Relaxed structures: I41/amd TbAsO4(110) on Pmc21 InGaN2(100) [wurtzite (11-20)]

2 cells of TbAsO4(110) on 2 of InGaN2(100), with [1-1-1] along [010]; the film is strained by +4.8% and −3.6% in the plane and −0.9% along its normal. The learned potential PET-MAD placed the film on the substrate, for up to three pairs of terminations. DFT then relaxed up to 6 Å on each side of the interface, with the rest of the substrate held and the rest of the film rigid, and the same atoms of each slab alone.

The interface (16 As, 28 Ga, 28 In, 56 N, 64 O and 16 Tb atoms), relaxed in r2SCAN+rVV10:
208
Lattice="0 5.8485 0 -10.8993 0 0 0 0 56" pbc="T T F"
N -6.009 1.085 6.87
N -0.559 1.085 6.87
N -8.734 4.765 6.871
N -3.285 4.765 6.871
In -8.06 0.889 6.979
In -2.61 0.889 6.979
In -10.787 4.96 6.976
In -5.337 4.96 6.976
Ga -10.898 1.978 8.488
Ga -5.448 1.978 8.488
N -8.953 2.096 8.481
N -3.503 2.096 8.481
N -6.228 3.754 8.479
N -0.779 3.754 8.479
Ga -8.172 3.872 8.488
Ga -2.723 3.872 8.488
In -8.17 1.014 10.188
In -2.72 1.014 10.188
N -5.995 1.08 10.187
N -0.546 1.08 10.187
In -10.895 4.834 10.187
N -8.721 4.769 10.188
In -5.446 4.834 10.187
N -3.271 4.769 10.188
Ga -10.892 1.987 11.848
Ga -5.442 1.987 11.848
N -8.948 2.085 11.848
N -3.499 2.085 11.848
N -6.223 3.763 11.848
N -0.774 3.763 11.848
Ga -8.167 3.862 11.848
Ga -2.717 3.862 11.848
In -8.173 1.012 13.518
In -2.724 1.012 13.518
N -6.003 1.078 13.518
N -0.553 1.078 13.518
In -10.898 4.837 13.518
N -8.728 4.771 13.518
In -5.449 4.837 13.518
N -3.278 4.771 13.518
Ga -10.892 1.987 15.189
Ga -5.442 1.987 15.189
N -8.948 2.085 15.189
N -3.499 2.085 15.189
N -6.223 3.763 15.189
N -0.774 3.763 15.189
Ga -8.167 3.862 15.189
Ga -2.717 3.862 15.189
In -8.173 1.012 16.86
In -2.724 1.012 16.86
N -6.003 1.078 16.86
N -0.553 1.078 16.86
In -10.898 4.837 16.86
N -8.728 4.771 16.86
In -5.449 4.837 16.86
N -3.278 4.771 16.86
Ga -10.892 1.987 18.53
Ga -5.442 1.987 18.53
N -8.948 2.085 18.53
N -3.499 2.085 18.53
N -6.223 3.763 18.53
N -0.774 3.763 18.53
Ga -8.167 3.862 18.53
Ga -2.717 3.862 18.53
In -8.173 1.012 20.201
In -2.724 1.012 20.201
N -6.003 1.078 20.201
N -0.553 1.078 20.201
In -10.898 4.837 20.201
N -8.728 4.771 20.201
In -5.449 4.837 20.201
N -3.278 4.771 20.201
Ga -10.892 1.987 21.871
Ga -5.442 1.987 21.871
N -8.948 2.085 21.871
N -3.499 2.085 21.871
N -6.223 3.763 21.871
N -0.774 3.763 21.871
Ga -8.167 3.862 21.871
Ga -2.717 3.862 21.871
In -8.173 1.012 23.542
In -2.724 1.012 23.542
N -6.003 1.078 23.542
N -0.553 1.078 23.542
In -10.898 4.837 23.542
N -8.728 4.771 23.542
In -5.449 4.837 23.542
N -3.278 4.771 23.542
Ga -5.433 2.003 25.148
Ga -10.885 2.005 25.188
N -8.942 2.122 25.203
N -6.223 3.775 25.24
Ga -2.692 3.816 25.223
N -0.754 3.78 25.23
Ga -8.182 3.896 25.173
N -3.489 2.027 25.261
N -8.795 4.921 26.741
N -6.087 1.054 26.779
In -5.322 4.902 26.829
In -2.672 0.894 26.945
N -0.521 1.093 26.867
N -3.228 4.642 26.914
In -8.246 1.117 26.965
In -0.094 4.832 27.023
Ga -5.323 2.063 28.156
Ga -8.07 4 28.204
Ga -10.801 2.18 28.367
N -6.162 3.729 28.452
N -8.893 2.37 28.552
N -3.606 1.733 28.666
Ga -2.783 3.523 28.72
N -0.888 3.762 28.668
O -4.137 4.4 29.852
O -7.833 4.824 29.921
O -10.608 1.272 30.065
As -6.032 4.402 30.225
O -2.248 2.39 30.74
Tb -3.495 0.398 30.896
Tb -8.881 3.001 30.917
O -5.736 0.003 31.145
As -0.83 1.708 31.244
O -6.466 3.098 31.288
O -1.348 0.255 31.908
O -10.86 2.768 32.194
O -8.35 1.423 32.367
O -9.421 4.708 32.414
O -4.095 1.777 32.53
O -3.102 4.502 32.551
Tb -6.222 1.63 33.23
As -8.907 0.148 33.334
As -3.567 3.142 33.384
Tb -0.782 4.543 33.4
O -10.298 0.478 34.237
O -2.147 2.782 34.241
O -7.475 5.721 34.194
O -5.003 3.371 34.258
O -7.574 2.816 34.828
O -4.908 0.443 34.866
O -10.386 3.416 34.945
O -2.063 5.721 34.935
As -3.503 0.172 35.767
Tb -0.778 1.635 35.816
As -8.952 3.096 35.767
Tb -6.228 4.559 35.816
O -2.997 1.465 36.724
O -9.459 1.805 36.726
O -8.446 4.389 36.724
O -4.01 4.73 36.726
O -0.271 0.003 37.355
O -6.734 0.344 37.355
O -5.721 2.927 37.355
O -1.284 3.268 37.355
Tb -8.952 0.173 38.264
As -6.228 1.635 38.313
Tb -3.502 3.097 38.264
As -0.778 4.559 38.313
O -4.826 1.404 39.234
O -7.63 1.866 39.233
O -10.276 4.328 39.234
O -2.181 4.79 39.233
O -10.275 1.404 39.797
O -2.18 1.865 39.795
O -4.825 4.328 39.797
O -7.629 4.789 39.795
As -0.778 1.634 40.716
As -6.227 4.558 40.716
Tb -3.503 0.172 40.766
Tb -8.953 3.097 40.766
O -5.721 0.003 41.674
O -1.285 0.343 41.675
O -0.272 2.927 41.674
O -6.735 3.267 41.675
O -8.446 1.465 42.305
O -4.009 1.806 42.304
O -2.996 4.389 42.305
O -9.459 4.73 42.304
Tb -6.227 1.635 43.214
Tb -0.777 4.559 43.214
As -8.953 0.173 43.263
As -3.503 3.097 43.263
O -10.361 0.446 44.157
O -2.093 2.82 44.154
O -4.911 3.37 44.157
O -7.543 5.745 44.154
O -4.918 0.444 44.748
O -10.368 3.368 44.748
O -7.536 2.824 44.751
O -2.086 5.749 44.751
As -3.503 0.173 45.619
As -8.952 3.098 45.619
Tb -0.778 1.636 45.724
Tb -6.228 4.56 45.724
O -3.03 1.49 46.551
O -9.428 1.784 46.555
O -8.479 4.414 46.551
O -3.978 4.709 46.555
O -0.387 0.073 47.325
O -6.622 0.279 47.319
O -5.837 2.997 47.325
O -1.173 3.204 47.319
Tb -8.95 0.175 48.005
Tb -3.5 3.099 48.005
As -6.227 1.636 48.303
As -0.777 4.56 48.303
O -4.763 1.569 49.126
O -7.686 1.698 49.133
O -10.213 4.493 49.126
O -2.237 4.622 49.133

The strained slab of I41/amd TbAsO4(110) alone (16 As, 64 O and 16 Tb atoms), relaxed in r2SCAN+rVV10:
96
Lattice="0 5.8485 0 -10.8993 0 0 0 0 33.6" pbc="T T F"
O -10.225 1.565 7.172
O -2.234 1.711 7.169
O -4.775 4.489 7.172
O -7.684 4.635 7.169
As -0.78 1.639 8.006
As -6.23 4.564 8.006
Tb -3.505 0.178 8.279
Tb -8.955 3.102 8.279
O -5.843 0.074 8.984
O -1.169 0.283 8.988
O -0.394 2.998 8.984
O -6.619 3.208 8.988
O -3.983 1.788 9.749
O -9.433 4.712 9.749
O -8.478 1.494 9.752
O -3.029 4.418 9.752
Tb -6.23 1.639 10.589
Tb -0.78 4.564 10.589
As -8.955 0.177 10.683
As -3.505 3.102 10.683
O -10.366 0.454 11.557
O -2.093 2.824 11.555
O -4.917 3.378 11.557
O -7.543 5.748 11.555
O -4.912 0.456 12.158
O -7.547 2.821 12.16
O -10.361 3.38 12.158
O -2.098 5.745 12.16
As -3.505 0.177 13.051
Tb -0.781 1.639 13.1
As -8.955 3.101 13.051
Tb -6.231 4.564 13.1
O -2.999 1.469 14.008
O -9.462 1.81 14.01
O -8.449 4.394 14.008
O -4.012 4.734 14.01
O -0.274 0.007 14.64
O -6.737 0.348 14.639
O -5.723 2.932 14.64
O -1.287 3.273 14.639
Tb -8.954 0.178 15.549
Tb -3.505 3.102 15.549
As -6.23 1.64 15.598
As -0.781 4.564 15.598
O -4.829 1.409 16.518
O -7.633 1.87 16.517
O -10.279 4.333 16.518
O -2.183 4.795 16.517
O -10.277 1.408 17.081
O -2.182 1.87 17.08
O -4.827 4.333 17.081
O -7.632 4.794 17.08
Tb -3.506 0.177 18.05
As -0.78 1.639 18.001
Tb -8.956 3.101 18.05
As -6.23 4.563 18.001
O -5.724 0.007 18.958
O -1.288 0.348 18.959
O -0.274 2.931 18.958
O -6.737 3.272 18.959
O -8.448 1.47 19.589
O -4.012 1.81 19.589
O -2.998 4.394 19.589
O -9.461 4.735 19.589
As -8.955 0.178 20.547
Tb -6.229 1.64 20.498
As -3.506 3.102 20.547
Tb -0.78 4.564 20.498
O -10.364 0.451 21.442
O -2.096 2.825 21.439
O -4.914 3.375 21.442
O -7.546 5.749 21.439
O -4.921 0.449 22.032
O -7.538 2.829 22.035
O -10.371 3.373 22.032
O -2.089 5.753 22.035
As -3.505 0.178 22.903
As -8.955 3.102 22.903
Tb -0.781 1.641 23.008
Tb -6.23 4.565 23.008
O -3.032 1.495 23.835
O -9.431 1.789 23.84
O -8.482 4.419 23.835
O -3.981 4.713 23.84
O -0.39 0.078 24.609
O -6.625 0.284 24.604
O -5.84 3.002 24.609
O -1.175 3.208 24.604
Tb -8.953 0.18 25.29
Tb -3.503 3.104 25.29
As -6.229 1.641 25.587
As -0.78 4.565 25.587
O -4.766 1.574 26.41
O -7.689 1.702 26.418
O -10.216 4.498 26.41
O -2.239 4.627 26.418

The interface (16 As, 28 Ga, 28 In, 56 N, 64 O and 16 Tb atoms), relaxed in r2SCAN+rVV10:
208
Lattice="0 5.8485 0 -10.8993 0 0 0 0 56" pbc="T T F"
N -9.008 2.066 6.579
N -3.558 2.066 6.579
N -6.283 3.784 6.575
N -0.834 3.784 6.575
Ga -10.81 2.215 6.902
Ga -5.36 2.215 6.902
Ga -8.083 3.635 6.901
Ga -2.634 3.635 6.901
In -8.194 0.974 8.213
In -2.745 0.974 8.213
In -5.47 4.876 8.212
In -0.02 4.876 8.212
N -6.027 1.088 8.319
N -0.578 1.088 8.319
N -8.751 4.763 8.319
N -3.301 4.763 8.319
N -8.943 2.067 9.941
N -3.494 2.067 9.941
N -6.217 3.783 9.938
N -0.767 3.783 9.938
Ga -10.889 2.002 9.992
Ga -5.44 2.002 9.992
Ga -8.164 3.847 9.991
Ga -2.714 3.847 9.991
In -8.173 1.012 11.626
In -2.724 1.012 11.626
N -6.003 1.078 11.626
N -0.553 1.078 11.626
In -10.898 4.837 11.626
N -8.728 4.771 11.626
In -5.449 4.837 11.626
N -3.278 4.771 11.626
Ga -10.892 1.987 13.297
Ga -5.442 1.987 13.297
N -8.948 2.085 13.297
N -3.499 2.085 13.297
N -6.223 3.763 13.297
N -0.774 3.763 13.297
Ga -8.167 3.862 13.297
Ga -2.717 3.862 13.297
In -8.173 1.012 14.967
In -2.724 1.012 14.967
N -6.003 1.078 14.967
N -0.553 1.078 14.967
In -10.898 4.837 14.967
N -8.728 4.771 14.967
In -5.449 4.837 14.967
N -3.278 4.771 14.967
Ga -10.892 1.987 16.638
Ga -5.442 1.987 16.638
N -8.948 2.085 16.638
N -3.499 2.085 16.638
N -6.223 3.763 16.638
N -0.774 3.763 16.638
Ga -8.167 3.862 16.638
Ga -2.717 3.862 16.638
In -8.173 1.012 18.308
In -2.724 1.012 18.308
N -6.003 1.078 18.308
N -0.553 1.078 18.308
In -10.898 4.837 18.308
N -8.728 4.771 18.308
In -5.449 4.837 18.308
N -3.278 4.771 18.308
Ga -10.892 1.987 19.979
Ga -5.442 1.987 19.979
N -8.948 2.085 19.979
N -3.499 2.085 19.979
N -6.223 3.763 19.979
N -0.774 3.763 19.979
Ga -8.167 3.862 19.979
Ga -2.717 3.862 19.979
In -8.173 1.012 21.65
In -2.724 1.012 21.65
N -6.003 1.078 21.65
N -0.553 1.078 21.65
In -10.898 4.837 21.65
N -8.728 4.771 21.65
In -5.449 4.837 21.65
N -3.278 4.771 21.65
Ga -10.892 1.987 23.32
Ga -5.442 1.987 23.32
N -8.948 2.085 23.32
N -3.499 2.085 23.32
N -6.223 3.763 23.32
N -0.774 3.763 23.32
Ga -8.167 3.862 23.32
Ga -2.717 3.862 23.32
In -8.141 0.995 24.935
N -0.591 1.101 24.939
N -8.723 4.778 24.917
In -2.77 1.043 25.046
In -5.443 4.788 25.043
N -3.287 4.78 24.99
In -0.007 4.876 24.952
N -5.973 1.059 25.061
N -8.949 2.117 26.573
Ga -0.012 2.05 26.585
N -0.828 3.803 26.62
Ga -8.15 3.863 26.587
Ga -2.759 3.927 26.724
Ga -5.451 1.928 26.815
N -3.53 2.122 26.781
N -6.204 3.714 26.781
In -8.16 0.872 28.056
N -8.808 4.783 28.064
In -10.844 5.053 28.067
N -0.502 1.209 28.186
In -2.564 1.028 28.347
In -5.36 4.772 28.446
N -3.246 4.864 28.378
N -6.105 0.973 28.6
O -2.606 2.336 30.199
O -5.434 3.22 30.266
O -10.756 5.257 30.275
O -7.819 5.052 30.636
As -4.036 2.701 31.029
Tb -6.665 1.142 31.061
As -9.339 5.368 31.225
Tb -1.246 3.913 31.353
O -9.066 1.104 31.809
O -4.515 1.292 31.864
O -3.441 3.891 32.079
O -9.921 4.269 32.375
O -7.161 2.72 32.683
O -1.739 5.643 32.696
O -0.709 2.35 32.769
O -6.164 5.401 32.761
Tb -9.351 2.512 33.633
As -6.651 4.03 33.617
Tb -3.977 5.522 33.583
As -1.209 1.04 33.688
O -10.695 0.746 34.547
O -2.626 1.358 34.543
O -5.224 3.718 34.483
O -8.026 4.268 34.57
O -2.603 4.29 35.149
O -5.237 0.799 35.18
O -8.056 1.342 35.155
O -10.685 3.686 35.197
As -6.654 1.075 36.055
Tb -3.93 2.538 36.104
As -1.204 4 36.055
Tb -9.379 5.462 36.104
O -6.148 2.368 37.012
O -1.711 2.709 37.014
O -0.698 5.292 37.012
O -7.161 5.633 37.014
O -3.422 0.906 37.644
O -9.885 1.247 37.643
O -8.872 3.83 37.644
O -4.436 4.171 37.643
Tb -1.204 1.076 38.553
As -9.379 2.538 38.602
Tb -6.653 4 38.553
As -3.929 5.463 38.602
O -7.978 2.307 39.523
O -10.782 2.769 39.522
O -2.528 5.232 39.523
O -5.332 5.693 39.522
O -2.527 2.307 40.085
O -5.331 2.768 40.084
O -7.976 5.231 40.085
O -10.781 5.692 40.084
As -3.929 2.537 41.005
As -9.379 5.462 41.005
Tb -6.655 1.076 41.054
Tb -1.205 4 41.054
O -8.873 0.906 41.962
O -4.436 1.246 41.964
O -3.423 3.83 41.962
O -9.886 4.171 41.964
O -0.698 2.368 42.594
O -7.161 2.709 42.593
O -6.147 5.292 42.594
O -1.711 5.633 42.593
Tb -9.378 2.538 43.503
Tb -3.929 5.463 43.503
As -1.205 1.076 43.551
As -6.654 4.001 43.551
O -10.694 0.799 44.443
O -2.613 1.349 44.446
O -5.245 3.724 44.443
O -8.063 4.274 44.446
O -5.237 0.803 45.039
O -8.07 1.347 45.036
O -10.687 3.728 45.039
O -2.62 4.271 45.036
As -6.654 1.077 45.907
As -1.204 4.001 45.907
Tb -3.929 2.539 46.012
Tb -9.379 5.463 46.012
O -6.181 2.393 46.84
O -1.68 2.688 46.844
O -0.731 5.318 46.84
O -7.13 5.612 46.844
O -3.539 0.976 47.613
O -9.774 1.183 47.608
O -8.988 3.9 47.613
O -4.324 4.107 47.608
Tb -1.202 1.078 48.294
Tb -6.652 4.002 48.294
As -9.378 2.539 48.592
As -3.928 5.464 48.592
O -7.915 2.472 49.415
O -10.838 2.601 49.422
O -2.465 5.396 49.415
O -5.388 5.525 49.422
